Relaxed surfaces of PdZn3Sc4 (Im-3m)

Miller indices refer to the conventional cell with roughly a = 6.6 Å. A slab's termination, or an adsorbate's site, needn't be the most stable one. Unless it was free, the lattice is the bulk crystal's, which may come from another functional.

A (110) slab (3 Pd, 12 Sc and 9 Zn atoms), relaxed in r2SCAN with the first 8 atoms held:
24
Lattice="5.7493 0 0 -1.9164 5.4205 0 0 0 26.6356" pbc="T T F"
Zn 0 0 12.144
Sc 2.875 0 12.144
Sc -0.958 2.71 12.144
Pd 1.916 2.71 12.144
Sc 0.958 1.355 14.491
Zn 3.833 1.355 14.491
Zn 0 4.065 14.491
Sc 2.875 4.065 14.491
Sc 2.875 0 7.39
Sc -0.958 2.71 7.39
Zn 1.916 2.71 7.504
Pd 0 0 7.77
Zn 3.843 1.348 9.704
Zn -0.01 4.073 9.704
Sc 0.962 1.36 9.819
Sc 2.871 4.06 9.819
Sc 2.875 0 16.828
Sc -0.958 2.71 16.828
Zn 1.916 2.71 16.859
Pd 0 0 16.992
Zn 3.834 1.354 19.118
Zn -0.002 4.066 19.118
Sc 0.962 1.36 19.197
Sc 2.871 4.06 19.197

A (100) slab (4 Pd, 16 Sc and 12 Zn atoms), relaxed in r2SCAN with the first 16 atoms held:
32
Lattice="6.6387 0 0 0 6.6387 0 0 0 26.5177" pbc="T T F"
Pd 0 0 10.769
Zn 3.319 0 10.769
Zn 0 3.319 10.769
Zn 3.319 3.319 10.769
Sc 1.66 1.66 12.429
Sc 4.979 1.66 12.429
Sc 1.66 4.979 12.429
Sc 4.979 4.979 12.429
Zn 0 0 14.089
Zn 3.319 0 14.089
Zn 0 3.319 14.089
Pd 3.319 3.319 14.089
Sc 1.66 1.66 15.748
Sc 4.979 1.66 15.748
Sc 1.66 4.979 15.748
Sc 4.979 4.979 15.748
Zn 0 0 7.394
Zn 3.319 0 7.428
Zn 0 3.319 7.428
Pd 3.319 3.319 7.758
Sc 1.646 1.646 9.076
Sc 4.993 1.646 9.076
Sc 1.646 4.993 9.076
Sc 4.993 4.993 9.076
Zn 3.319 3.319 17.438
Zn 3.319 0 17.457
Zn 0 3.319 17.457
Pd 0 0 17.564
Sc 1.661 1.661 18.983
Sc 4.978 1.661 18.983
Sc 1.661 4.978 18.983
Sc 4.978 4.978 18.983

A (211) slab (4 Pd, 16 Sc and 12 Zn atoms), relaxed in r2SCAN with the first 16 atoms held:
32
Lattice="5.7493 0 0 0 9.3885 0 0 0 24.3858" pbc="T T F"
Zn 1.916 2.347 10.16
Sc 4.791 2.347 10.16
Zn 1.916 7.041 10.16
Sc 4.791 7.041 10.16
Zn 0 0 11.515
Sc 2.875 0 11.515
Pd 0 4.694 11.515
Sc 2.875 4.694 11.515
Sc 0.958 2.347 12.87
Zn 3.833 2.347 12.87
Sc 0.958 7.041 12.87
Zn 3.833 7.041 12.87
Pd 1.916 0 14.226
Sc 4.791 0 14.226
Zn 1.916 4.694 14.226
Sc 4.791 4.694 14.226
Sc 2.957 2.222 7.535
Sc 2.957 7.166 7.535
Zn 0.052 2.449 7.584
Zn 0.052 6.939 7.584
Zn 4.007 4.694 8.553
Sc 0.86 0 8.741
Sc 1.088 4.694 8.83
Pd 3.725 0 8.942
Sc 2.828 2.345 15.601
Sc 2.828 7.044 15.601
Zn 5.675 2.338 15.713
Zn 5.675 7.05 15.713
Pd 3.761 4.694 16.559
Zn 3.84 0 16.789
Sc 0.929 0 16.851
Sc 0.916 4.694 16.904

A (321) slab (6 Pd, 24 Sc and 18 Zn atoms), relaxed in r2SCAN with the first 16 atoms held:
48
Lattice="5.7493 0 0 -1.9164 14.3412 0 0 0 24.6584" pbc="T T F"
Sc 0.958 3.585 10.999
Zn 3.833 3.585 10.999
Zn 0 10.756 10.999
Sc 2.875 10.756 10.999
Zn 1.916 1.024 11.886
Sc 4.791 1.024 11.886
Sc 0.958 8.195 11.886
Pd 3.833 8.195 11.886
Zn 1.916 5.634 12.773
Sc 4.791 5.634 12.773
Sc 0.958 12.805 12.773
Zn 3.833 12.805 12.773
Pd 0 3.073 13.66
Sc 2.875 3.073 13.66
Sc -0.958 10.244 13.66
Zn 1.916 10.244 13.66
Sc 1.001 6.631 7.507
Sc 2.906 13.868 7.52
Zn 3.872 6.543 7.637
Zn 0.009 13.704 7.619
Sc 4.86 4.009 8.297
Sc 1.041 11.218 8.329
Zn 3.903 11.368 8.415
Pd 1.966 4.279 8.618
Zn 1.952 8.666 9.13
Zn -0.006 1.498 9.185
Sc 2.84 1.575 9.159
Sc -0.963 8.703 9.235
Pd 1.958 13.296 10.006
Zn 0.008 6.105 10.069
Sc 2.89 6.157 10.166
Sc -0.922 13.33 10.164
Sc 0.909 0.511 14.486
Sc 2.843 7.694 14.492
Zn 3.794 0.472 14.593
Zn -0.026 7.679 14.614
Pd 0.115 12.355 15.247
Zn 3.908 5.16 15.419
Sc 1.037 5.112 15.491
Sc 2.998 12.254 15.504
Zn 1.811 2.397 16.28
Sc 4.675 2.638 16.304
Zn 3.712 9.573 16.316
Sc 0.824 9.866 16.331
Pd 1.816 7.412 16.82
Zn 5.625 0.179 17.059
Sc 0.825 14.169 17.111
Sc 4.742 7.094 17.171
